Relaxed structures from a DFT study of these cases:
- an O vacancy near the interface of amorphous Al2O3 on amorphous InGaZn4O7
- an O vacancy with added 2 H near the interface of amorphous Al2O3 on amorphous InGaZn4O7

They can include metastable forms and reference structures, such as a clean host or a free molecule. Learned potentials proposed many of the starting structures, and made any amorphous part.

A periodic cell (Al52Ga11H2In11O154Zn44, charge +2), relaxed in r2SCAN:
274
Lattice="11 0 0 0 11 0 0 0 25.5228" pbc="T T T"
Al 3.645 1.383 0.031
Zn 3.092 4.365 0.179
O 8.591 7.765 0.221
Zn 0.546 1.31 0.254
Al 10.698 4.579 0.352
Zn 5.084 8.695 0.377
Ga 6.644 0.496 0.526
Zn 2.203 7.089 0.48
Zn 10.549 7.951 0.474
O 6.96 9.706 0.595
In 7.744 5.82 0.792
O 3.215 8.89 0.798
O 5.996 7.111 1.31
Zn 8.615 2.274 1.477
O 2.968 5.65 1.48
O 3.999 1.958 1.682
O 10.415 1.562 1.858
O 7.694 3.967 2.066
O 10.818 4.487 2.145
O 0.875 7.639 2.116
In 7.75 8.46 2.144
O 6.878 1.334 2.156
Zn 4.506 6.508 2.42
In 5.71 3.113 2.517
Zn 1.291 5.738 2.648
O 8.638 6.577 2.611
Zn 2.407 8.957 2.685
Zn 10.762 10.894 2.846
O 9.544 9.371 2.946
O 1.697 10.733 2.916
Ga 3.058 0.991 3.042
Zn 0.329 2.781 3.188
O 4.856 4.851 3.362
Zn 10.509 7.742 3.626
O 3.806 7.893 3.624
In 8.939 4.802 3.703
O 6.942 9.552 3.67
O 2.177 2.481 3.762
O 4.396 10.996 3.788
Zn 6.32 0.533 3.888
O 5.487 2.447 4.497
O 1.927 5.486 4.476
Zn 5.272 8.906 4.5
Ga 8.665 10.019 4.614
O 10.203 3.356 4.722
O 10.294 0.166 4.804
In 3.351 3.862 4.786
Zn 5.726 5.741 4.901
O 0.929 8.388 4.896
O 9.959 6.277 5.03
Zn 2.603 7.318 5.11
O 7.553 5.002 5.306
O 7.681 0.419 5.367
Zn 0.955 10.313 5.413
O 6.361 7.385 5.591
Zn 4.327 0.56 5.688
O 8.969 8.608 5.735
In 0.363 4.824 5.797
Zn 9.454 1.571 5.945
Ga 8.136 6.87 5.941
O 4.653 4.655 6.14
O 2.478 0.27 6.167
O 5.065 9.779 6.21
In 6.468 3.228 6.252
O 1.873 3.59 6.646
In 10.74 7.936 6.694
O 3.3 7.741 6.841
Zn 6.658 10.811 6.947
O 5.425 1.449 7.072
Zn 1.582 1.65 7.077
O 8.226 2.455 7.166
Zn 5.415 8.192 7.304
O 0.788 9.554 7.414
Zn 2.905 9.621 7.395
O 0.611 6.157 7.45
O 10.749 1.502 7.581
O 8.813 6.945 7.734
Zn 4.707 5.117 8.032
Zn 2.396 6.804 8.233
O 6.265 4.028 8.251
O 6.772 9.567 8.413
Ga 2.005 3.853 8.53
Zn 4.272 1.195 8.609
Zn 9.747 2.874 8.558
O 5.626 6.754 8.552
Zn 0.082 10.868 8.652
Zn 7.035 2.345 8.83
O 2.596 2.135 8.885
Zn 7.309 5.62 8.913
O 3.884 10.308 8.931
Zn 10.26 5.727 8.975
O 3.13 5.143 9.146
In 8.376 8.522 9.242
O 8.811 4.475 9.335
O 0.415 4.006 9.403
O 9.558 10.168 9.68
O 2.336 7.773 9.83
O 5.729 1.381 9.955
O 8.605 2.049 10.079
Zn 5.71 10.222 10.078
O 10.42 7.185 10.234
O 1.192 10.991 10.256
O 7.537 7.053 10.444
Zn 5.532 7.279 10.413
In 2.863 9.62 10.699
Ga 8.59 0.379 10.823
In 2.166 1.713 10.989
Ga 1.069 7.291 11.041
Ga 8.444 3.685 11.115
Zn 3.468 5.118 11.247
O 4.776 8.844 11.25
O 6.619 3.918 11.324
O 7.245 10.276 11.281
Ga 5.429 2.486 11.389
Zn 0.43 4.404 11.376
Zn 10.818 10.021 11.427
O 3.724 3.196 11.509
O 3.506 0.327 11.809
O 9.628 4.951 11.825
Zn 8.99 6.944 11.761
O 4.944 6.141 11.948
O 1.7 5.793 12.022
O 1.206 8.828 12.042
O 9.778 0.429 12.209
O 0.734 2.671 12.156
O 9.415 8.649 12.641
Zn 6.479 5.309 12.76
O 8.457 2.651 12.866
Zn 4.741 7.842 12.985
Zn 7.759 9.577 13.011
O 5.654 1.623 13.112
Ga 10.19 2.001 13.14
Al 4.138 0.54 13.412
O 8.011 6.228 13.598
Zn 0.019 8.588 13.687
Zn 9.674 5.277 13.783
O 3.007 7.538 13.856
Zn 4.312 3.281 14.031
Al 1.994 6.086 13.999
Ga 7.115 2.431 14.098
Zn 1.586 2.685 14.136
O 6.351 8.311 14.094
O 2.72 4.443 14.199
O 0.208 6.666 14.202
O 3.215 1.674 14.291
O 6.185 4.078 14.317
O 4.234 9.982 14.314
O 0.223 1.244 14.408
O 10.51 3.711 14.374
O 7.216 10.635 14.578
O 1.24 9.617 14.838
Al 2.864 8.922 14.921
Al 7.589 7.309 14.957
Al 5.796 9.753 15.221
Al 0.367 10.994 15.547
O 7.792 1.89 15.746
O 9.068 7.814 15.826
Al 8.131 0.183 15.949
O 9.712 10.417 15.949
Al 5.889 4.774 16.039
O 4.359 5.722 15.975
O 1.814 6.032 15.96
Al 0.161 6.715 16.031
O 4.581 3.268 16.139
Al 10.738 3.767 16.093
Al 2.957 4.464 16.104
O 1.483 3.27 16.234
O 6.875 6.357 16.243
O 5.32 0.165 16.523
O 10.083 5.409 16.567
O 3.195 8.418 16.574
O 6.373 8.898 16.674
O 7.365 4.137 16.987
Al 9.729 8.962 16.962
O 0.893 0.523 17.062
Al 4.818 1.79 17.066
O 0.326 8.186 17.066
O 9.841 2.842 17.226
Al 3.508 6.528 17.364
Al 1.597 2.001 17.489
Al 7.941 2.516 17.512
Al 8.501 5.39 17.495
O 7.729 0.022 17.703
Al 6.431 7.469 17.782
Al 1.917 8.656 17.796
O 3.265 1.538 17.906
O 3.059 4.764 17.884
Al 6.069 10.251 17.932
O 6.138 2.313 18.199
O 5.022 6.578 18.409
O 7.779 6.613 18.585
O 2.427 7.218 18.62
O 9.45 9.404 18.67
O 2.188 10.026 18.835
O 1.077 2.947 18.895
O 8.769 1.895 19.093
Al 10.172 3.068 19.069
O 9.153 4.568 19.066
O 5.991 8.839 19.052
Al 8.921 0.13 19.213
Al 3.286 0.348 19.213
O 5.04 0.101 19.301
Al 2.471 4.181 19.393
Al 5.705 3.118 19.688
O 3.898 3.14 20.031
Al 5.186 5.967 20.05
O 6.434 4.707 20.062
O 1.152 5.291 20.065
Al 8.178 5.6 20.133
Al 9.972 8.461 20.059
O 0.701 8.391 20.173
O 10.652 0.224 20.259
Al 2.026 6.971 20.322
Al 1.162 10.125 20.404
O 9.353 6.931 20.504
Al 5 8.711 20.509
O 7.736 10.829 20.548
O 3.578 5.635 20.642
O 2.423 0.431 20.779
Al 6.076 0.367 20.791
O 10.524 3.015 20.928
O 3.294 8.379 20.986
O 5.823 2.072 21.117
O 5.841 7.228 21.157
Al 0.594 4.325 21.387
Al 10.742 1.408 21.642
O 9.443 9.134 21.649
O 5.306 10.013 21.652
Al 4.132 2.643 21.768
O 2.228 3.716 22.02
O 8.332 5.512 22.07
O 1.839 6.657 22.148
Al 9.026 7.259 22.216
Al 8.387 10.491 22.204
O 0.927 10.064 22.363
O 9.265 1.09 22.544
Al 3.285 5.354 22.473
Al 2.332 0.311 22.57
O 4.71 4.092 22.709
O 3.922 1.177 22.781
Al 2.95 8.093 22.751
O 1.054 1.619 22.933
O 6.843 0.337 23.025
O 10.835 4.76 22.954
Al 5.915 7.359 22.973
O 7.631 7.765 23.14
O 4.214 6.848 23.18
O 7.635 3.331 23.338
Al 9.047 4.518 23.293
O 10.44 7.48 23.296
Al 10.599 9.303 23.377
Al 5.068 10.623 23.363
O 3.252 9.863 23.487
Al 7.951 1.609 23.588
Al 1.635 3.236 23.727
Al 0.845 6.371 23.678
Al 6.068 4.049 23.79
O 8.926 9.914 23.887
O 2.247 5.085 24.047
O 5.756 8.899 24.064
O 6.311 5.789 24.33
O 1.949 7.874 24.259
Al 7.692 8.863 24.581
O 3.085 2.797 24.736
H 5.536 6.003 24.878
Al 2.128 9.61 25.011
O 5.057 0.428 25.09
O 9.087 4.721 25.095
O 0.298 9.574 25.088
O 0.474 3.169 25.154
O 8.034 1.466 25.317
H 5.685 3.509 25.326
O 2.195 0.373 25.48
O 0.353 6.152 25.452

A periodic cell (Al52Ga11H2In11O154Zn44, charge +2), relaxed in r2SCAN:
274
Lattice="11 0 0 0 11 0 0 0 25.5228" pbc="T T T"
Zn 3.708 4.478 0.021
Al 3.6 1.336 0.208
O 8.583 7.758 0.181
Zn 0.506 1.348 0.298
Al 10.755 4.587 0.374
Zn 2.243 7.053 0.423
Zn 10.53 7.9 0.534
Zn 5.081 8.641 0.474
Ga 6.637 0.529 0.554
In 7.606 5.805 0.592
O 7.017 9.758 0.609
H 5.232 4.071 0.683
O 3.203 8.913 0.803
O 3.004 5.645 1.415
O 6.015 7.162 1.397
Zn 8.574 2.334 1.487
O 3.907 1.889 1.811
O 10.371 1.578 1.868
O 7.688 4.027 2.018
O 6.824 1.409 2.149
O 10.882 4.479 2.145
O 0.878 7.61 2.096
In 7.742 8.419 2.156
In 5.635 3.241 2.446
Zn 4.471 6.513 2.427
O 8.708 6.569 2.497
Zn 1.387 5.699 2.606
Zn 2.355 8.93 2.689
Zn 10.715 10.899 2.847
O 9.534 9.353 2.954
O 1.653 10.707 2.985
Ga 3.007 0.963 3.178
Zn 0.309 2.795 3.211
O 4.776 4.916 3.457
Zn 10.502 7.702 3.579
O 3.787 7.925 3.627
O 6.931 9.579 3.648
In 8.892 4.843 3.651
Zn 6.297 0.621 3.888
O 2.12 2.454 3.879
O 4.391 10.986 3.865
O 5.501 2.507 4.446
O 1.904 5.494 4.48
Zn 5.252 8.963 4.488
Ga 8.629 10.017 4.609
O 10.145 3.389 4.704
O 10.263 0.172 4.802
In 3.333 3.875 4.809
O 0.91 8.387 4.87
Zn 5.67 5.78 4.952
O 9.921 6.313 5.027
Zn 2.591 7.323 5.1
O 7.525 5.039 5.286
O 7.656 0.431 5.366
Zn 0.941 10.314 5.373
O 6.339 7.416 5.601
Zn 4.318 0.544 5.749
In 0.322 4.836 5.771
O 8.919 8.643 5.788
Zn 9.419 1.576 5.927
Ga 8.109 6.881 5.937
O 2.453 0.264 6.175
In 6.455 3.256 6.227
O 4.628 4.642 6.19
O 5.063 9.774 6.242
In 10.725 7.939 6.648
O 1.827 3.605 6.651
O 3.272 7.744 6.84
Zn 6.663 10.8 6.945
Zn 1.548 1.664 7.042
O 5.43 1.466 7.074
O 8.213 2.478 7.15
Zn 5.38 8.182 7.303
O 0.582 6.164 7.437
O 0.763 9.548 7.406
Zn 2.859 9.616 7.411
O 10.725 1.502 7.574
O 8.772 6.917 7.736
Zn 4.695 5.098 8.072
Zn 2.372 6.797 8.223
O 6.268 4.032 8.257
O 6.775 9.589 8.44
Zn 9.724 2.877 8.54
Ga 1.981 3.856 8.521
Zn 4.257 1.195 8.596
O 5.604 6.756 8.557
Zn 0.057 10.868 8.633
Zn 7.015 2.331 8.8
O 2.588 2.144 8.879
Zn 7.307 5.631 8.885
O 3.869 10.311 8.931
Zn 10.247 5.727 8.954
O 3.102 5.141 9.162
In 8.378 8.509 9.206
O 8.802 4.476 9.332
O 0.398 4.004 9.403
O 9.54 10.162 9.691
O 2.332 7.774 9.822
O 5.709 1.382 9.946
O 8.585 2.044 10.068
Zn 5.708 10.224 10.078
O 10.408 7.181 10.224
O 1.187 10.991 10.233
O 7.529 7.065 10.438
Zn 5.528 7.287 10.41
In 2.858 9.621 10.695
Ga 8.573 0.381 10.827
In 2.161 1.712 10.967
Ga 1.058 7.29 11.021
Ga 8.433 3.683 11.092
Zn 3.462 5.112 11.237
O 6.613 3.908 11.336
O 4.771 8.847 11.257
O 7.201 10.339 11.332
Ga 5.428 2.476 11.383
Zn 0.416 4.399 11.359
Zn 10.816 10.03 11.394
O 3.726 3.19 11.54
Zn 8.982 6.944 11.743
O 3.475 0.325 11.831
O 9.615 4.946 11.814
O 4.938 6.136 11.943
O 1.686 5.792 12.009
O 1.186 8.828 12.027
O 9.783 0.427 12.2
O 0.744 2.671 12.155
O 9.38 8.64 12.649
Zn 6.474 5.306 12.751
O 8.459 2.644 12.863
Zn 4.737 7.831 12.98
Zn 7.737 9.577 13.013
O 5.648 1.62 13.12
Ga 10.194 1.997 13.127
Al 4.131 0.535 13.422
O 8.002 6.216 13.603
Zn 0.002 8.595 13.656
Zn 9.665 5.265 13.76
O 2.993 7.535 13.831
Zn 4.316 3.279 13.992
Al 1.97 6.086 13.952
Ga 7.12 2.424 14.088
Zn 1.6 2.671 14.111
O 6.331 8.284 14.128
O 2.732 4.449 14.167
O 0.18 6.671 14.165
O 3.231 1.668 14.334
O 6.194 4.072 14.319
O 4.227 9.974 14.323
O 0.225 1.241 14.401
O 10.514 3.709 14.359
O 7.204 10.601 14.605
O 1.227 9.597 14.831
Al 2.854 8.909 14.903
Al 7.599 7.299 14.954
Al 5.778 9.727 15.243
Al 0.364 10.982 15.528
O 7.793 1.871 15.745
O 9.075 7.81 15.837
O 4.385 5.75 15.948
O 1.791 6.031 15.899
Al 8.124 0.163 15.96
Al 2.954 4.497 16.046
Al 5.889 4.762 16.03
Al 0.141 6.721 15.991
O 9.714 10.415 15.965
O 4.585 3.282 16.143
Al 10.748 3.768 16.072
O 1.494 3.269 16.209
O 6.939 6.334 16.275
O 5.316 0.141 16.543
O 10.077 5.406 16.546
O 3.199 8.406 16.56
O 6.341 8.874 16.711
O 0.914 0.502 17.039
Al 4.818 1.78 17.035
O 7.356 4.123 17.004
Al 9.741 8.958 16.972
O 0.33 8.167 17.07
O 9.853 2.837 17.208
Al 3.547 6.549 17.349
Al 1.615 1.982 17.442
Al 8.477 5.415 17.438
Al 7.968 2.509 17.491
O 7.733 10.983 17.719
O 3.038 4.813 17.813
Al 6.449 7.465 17.812
Al 1.92 8.646 17.785
O 3.276 1.525 17.907
Al 6.065 10.231 17.962
O 6.156 2.286 18.167
O 5.067 6.522 18.409
O 7.817 6.627 18.605
O 2.474 7.233 18.621
O 9.458 9.37 18.691
O 1.087 2.941 18.848
O 2.168 10.02 18.828
Al 10.184 3.064 19.048
O 9.159 4.56 19.039
O 8.789 1.882 19.08
O 5.994 8.812 19.108
Al 8.921 0.11 19.225
Al 3.294 0.313 19.2
O 5.046 0.085 19.317
Al 2.427 4.184 19.268
Al 5.722 3.132 19.613
O 3.916 3.261 19.904
O 1.199 5.279 20.048
O 6.464 4.706 20.145
Al 8.211 5.602 20.092
Al 5.203 5.994 20.08
Al 9.986 8.401 20.063
O 0.714 8.368 20.18
O 10.674 0.229 20.267
Al 2.084 6.972 20.326
Al 1.165 10.11 20.404
O 9.383 6.861 20.592
Al 5.042 8.701 20.601
O 7.722 10.849 20.563
O 3.594 5.733 20.665
O 2.466 0.407 20.79
Al 6.062 0.392 20.813
O 10.574 3.031 20.916
O 3.3 8.428 20.995
O 5.77 2.109 21.064
O 5.863 7.198 21.247
Al 0.688 4.309 21.382
Al 10.745 1.423 21.647
Al 4.101 2.854 21.635
O 9.427 9.123 21.609
O 5.281 10.06 21.704
O 2.338 3.72 22.034
O 8.188 5.459 22.13
O 1.848 6.669 22.155
Al 8.994 7.347 22.248
Al 8.403 10.482 22.206
O 0.932 10.056 22.381
O 9.273 1.082 22.534
O 4.863 4.231 22.54
Al 3.355 5.451 22.497
Al 2.298 0.322 22.565
O 3.864 1.399 22.734
Al 2.939 8.16 22.749
O 1.081 1.655 22.919
Al 6.58 4.588 22.854
O 10.901 4.812 22.907
O 6.851 0.325 23.05
O 7.608 7.914 23.11
O 7.776 3.316 23.203
O 4.184 6.946 23.206
Al 5.924 7.299 23.173
Al 9.176 4.496 23.319
O 10.427 7.494 23.301
Al 10.631 9.309 23.449
O 3.269 9.967 23.497
Al 5.16 10.502 23.467
Al 7.955 1.62 23.586
H 3.793 1.941 23.594
Al 0.856 6.404 23.664
Al 1.741 3.278 23.802
O 8.975 9.947 23.887
O 2.392 5.069 24.075
O 6.44 5.784 24.154
O 1.935 7.936 24.235
O 5.746 8.894 24.167
Al 7.733 8.919 24.619
O 3.231 2.72 24.711
O 5.027 0.472 25.091
O 0.534 3.184 25.143
O 9.159 4.697 25.086
O 0.289 9.562 25.144
Al 2.109 9.63 25.053
O 7.989 1.535 25.311
O 0.393 6.151 25.41
O 2.14 0.391 25.505

A periodic cell (Al52Ga11H2In11O154Zn44, charge +2), relaxed in r2SCAN:
274
Lattice="11 0 0 0 11 0 0 0 25.5228" pbc="T T T"
Al 3.68 1.385 0.031
Zn 3.567 4.433 0.129
O 8.617 7.76 0.217
Zn 0.574 1.334 0.291
Al 10.687 4.59 0.318
Zn 2.226 7.048 0.428
Zn 5.134 8.626 0.369
Ga 6.66 0.485 0.545
Zn 10.543 7.923 0.582
O 7.009 9.708 0.57
H 5.214 4.138 0.69
In 7.647 5.806 0.706
O 3.267 8.896 0.79
O 6.024 7.178 1.415
Zn 8.609 2.295 1.483
O 2.969 5.662 1.46
O 3.971 1.88 1.69
O 10.42 1.567 1.856
O 7.727 3.99 2.047
O 6.852 1.388 2.127
O 10.838 4.485 2.108
O 0.887 7.627 2.109
In 7.742 8.442 2.159
In 5.657 3.23 2.408
Zn 4.478 6.531 2.423
Zn 1.33 5.701 2.61
O 8.677 6.575 2.555
Zn 2.403 8.946 2.669
Zn 10.76 10.891 2.841
O 9.547 9.363 2.949
O 1.696 10.727 2.876
Ga 3.053 0.98 3.055
Zn 0.337 2.802 3.176
O 4.807 4.921 3.432
Zn 10.513 7.726 3.609
O 3.797 7.932 3.636
In 8.924 4.824 3.67
O 6.944 9.601 3.654
O 4.402 0.011 3.829
O 2.174 2.473 3.788
Zn 6.317 0.631 3.876
O 5.529 2.514 4.419
O 1.913 5.495 4.471
Zn 5.263 8.973 4.477
Ga 8.649 10.029 4.605
O 10.193 3.379 4.701
O 10.29 0.174 4.797
In 3.36 3.882 4.77
Zn 5.698 5.783 4.928
O 0.923 8.4 4.888
O 9.952 6.305 5.036
Zn 2.599 7.327 5.098
O 7.549 5.042 5.296
O 7.679 0.442 5.366
Zn 0.937 10.315 5.42
O 6.357 7.421 5.596
Zn 4.312 0.561 5.705
In 0.353 4.832 5.778
O 8.947 8.638 5.763
Zn 9.441 1.583 5.923
Ga 8.128 6.884 5.93
O 2.462 0.265 6.184
In 6.467 3.259 6.215
O 4.644 4.647 6.167
O 5.055 9.786 6.229
O 1.854 3.598 6.651
In 10.736 7.933 6.666
O 3.289 7.741 6.841
Zn 6.657 10.814 6.928
O 5.424 1.475 7.046
Zn 1.565 1.667 7.056
O 8.229 2.487 7.145
Zn 5.401 8.186 7.287
O 0.607 6.159 7.449
O 0.78 9.541 7.425
Zn 2.901 9.62 7.398
O 10.741 1.498 7.58
O 8.799 6.937 7.733
Zn 4.711 5.114 8.045
O 6.28 4.04 8.246
Zn 2.389 6.808 8.232
O 6.781 9.6 8.424
Zn 9.742 2.881 8.539
Ga 2.001 3.86 8.522
Zn 4.272 1.2 8.581
O 5.625 6.765 8.552
Zn 0.076 10.867 8.646
Zn 7.037 2.345 8.794
O 2.608 2.15 8.895
Zn 7.321 5.634 8.885
O 3.885 10.318 8.935
Zn 10.27 5.73 8.964
O 3.129 5.142 9.158
In 8.38 8.524 9.202
O 8.82 4.483 9.331
O 0.42 4.003 9.41
O 9.557 10.162 9.7
O 2.367 7.765 9.842
O 5.725 1.394 9.934
O 8.603 2.049 10.063
Zn 5.722 10.234 10.073
O 10.44 7.18 10.235
O 1.199 10.991 10.25
O 7.547 7.072 10.437
Zn 5.541 7.296 10.405
In 2.874 9.626 10.697
Ga 8.592 0.388 10.829
In 2.175 1.716 10.975
Ga 1.086 7.288 11.037
Ga 8.453 3.689 11.091
Zn 3.482 5.125 11.224
O 6.63 3.921 11.328
O 4.79 8.857 11.261
O 7.223 10.332 11.322
Ga 5.447 2.487 11.371
Zn 0.44 4.404 11.369
Zn 10.829 10.025 11.416
O 3.747 3.205 11.576
Zn 9.004 6.946 11.738
O 3.494 0.332 11.831
O 9.637 4.953 11.819
O 4.954 6.147 11.941
O 1.713 5.791 12.025
O 1.206 8.825 12.043
O 9.794 0.431 12.209
O 0.767 2.677 12.169
Zn 6.492 5.321 12.746
O 9.403 8.634 12.662
O 8.472 2.647 12.839
Zn 4.752 7.841 12.983
Zn 7.759 9.579 13.012
O 5.663 1.63 13.104
Ga 10.209 2.008 13.134
Al 4.16 0.527 13.42
O 8.019 6.213 13.612
Zn 0.024 8.569 13.676
Zn 9.687 5.27 13.769
Zn 4.309 3.292 13.944
O 3.018 7.525 13.856
Al 2.003 6.076 13.978
Ga 7.126 2.45 14.062
Zn 1.624 2.654 14.136
O 2.723 4.438 14.201
O 0.229 6.647 14.208
O 6.338 8.264 14.155
O 6.197 4.089 14.312
O 4.25 9.961 14.316
O 0.252 1.236 14.395
O 3.263 1.646 14.355
O 10.496 3.691 14.366
O 7.194 10.605 14.585
O 1.246 9.594 14.84
Al 2.874 8.909 14.915
Al 7.617 7.29 14.969
Al 5.797 9.709 15.258
Al 0.373 10.978 15.524
O 7.789 1.888 15.705
O 9.11 7.787 15.818
Al 8.135 0.184 15.917
O 9.71 10.408 15.908
Al 5.896 4.75 16.034
O 4.395 5.729 15.981
O 1.841 6.026 15.982
Al 0.175 6.697 16.033
O 4.557 3.273 16.093
Al 10.725 3.742 16.081
Al 2.975 4.452 16.09
O 1.481 3.259 16.224
O 6.967 6.334 16.311
O 5.291 0.101 16.54
O 10.077 5.392 16.551
O 3.218 8.41 16.571
O 6.451 8.914 16.728
Al 4.75 1.744 16.935
Al 9.754 8.963 16.925
O 7.345 4.109 17.019
O 0.87 0.487 17.059
O 0.343 8.175 17.075
O 9.834 2.8 17.207
Al 3.514 6.529 17.348
Al 8.455 5.417 17.436
Al 1.576 1.971 17.463
Al 7.925 2.471 17.493
O 7.749 0.096 17.687
Al 6.449 7.509 17.836
Al 1.942 8.66 17.795
O 3.249 1.508 17.869
O 3.099 4.74 17.888
Al 6.093 10.308 17.989
O 6.066 2.268 18.073
O 5.045 6.585 18.409
O 2.436 7.21 18.616
O 9.423 9.379 18.628
O 7.811 6.641 18.656
O 2.216 10.025 18.84
O 1.054 2.941 18.854
O 9.181 4.593 19.012
O 8.746 1.935 19.108
Al 10.166 3.07 19.054
O 5.968 8.879 19.09
Al 8.938 0.159 19.209
Al 3.299 0.369 19.241
O 5.07 0.225 19.392
Al 2.397 4.167 19.352
Al 5.486 2.999 19.515
O 3.766 3.014 20.03
Al 5.135 5.97 20.044
Al 9.963 8.384 19.972
O 6.226 4.558 20.081
O 1.129 5.285 20.062
Al 8.31 5.644 20.098
O 10.647 0.248 20.23
O 0.69 8.394 20.16
Al 2.045 6.965 20.324
Al 1.135 10.134 20.384
O 7.728 10.903 20.511
O 3.53 5.632 20.615
Al 5.042 8.686 20.582
O 9.474 6.836 20.682
O 2.373 0.429 20.776
Al 6.105 0.445 20.921
O 10.562 3.022 20.928
O 3.313 8.371 20.993
O 6.016 2.252 21.069
O 5.853 7.164 21.189
Al 0.556 4.38 21.423
O 9.322 9.151 21.449
Al 10.805 1.416 21.653
O 5.333 10.015 21.669
Al 3.903 2.764 21.822
O 7.966 5.117 21.805
Al 6.563 3.87 21.881
O 2.244 3.75 22.067
Al 8.43 10.527 22.13
O 1.845 6.667 22.151
Al 9.159 7.567 22.252
O 0.889 10.131 22.398
O 4.847 4.162 22.492
Al 3.324 5.399 22.487
Al 2.361 0.327 22.573
O 9.345 1.045 22.563
O 3.973 1.2 22.652
Al 2.98 8.106 22.762
O 6.871 0.368 22.927
O 1.125 1.663 22.933
O 10.676 4.962 22.864
Al 5.974 7.178 23.084
O 7.684 3.215 23.169
O 4.217 6.857 23.184
O 7.724 7.586 23.175
Al 8.91 4.552 23.271
O 10.534 7.661 23.31
Al 5.111 10.579 23.376
O 3.289 9.883 23.476
Al 8.009 1.577 23.603
Al 10.709 9.428 23.577
Al 0.836 6.42 23.67
Al 1.729 3.257 23.828
O 8.942 9.857 23.798
O 5.849 8.851 24.038
O 2.297 5.101 24.072
O 6.442 5.798 24.309
O 1.957 7.931 24.255
H 5.766 5.116 24.398
Al 7.723 8.817 24.578
O 3.22 2.816 24.698
O 5.094 0.436 25.044
O 0.478 3.18 25.119
O 9.069 4.7 25.054
Al 2.185 9.633 25.056
O 0.343 9.631 25.235
O 8.063 1.438 25.317
O 2.218 0.413 25.405
O 0.331 6.171 25.408
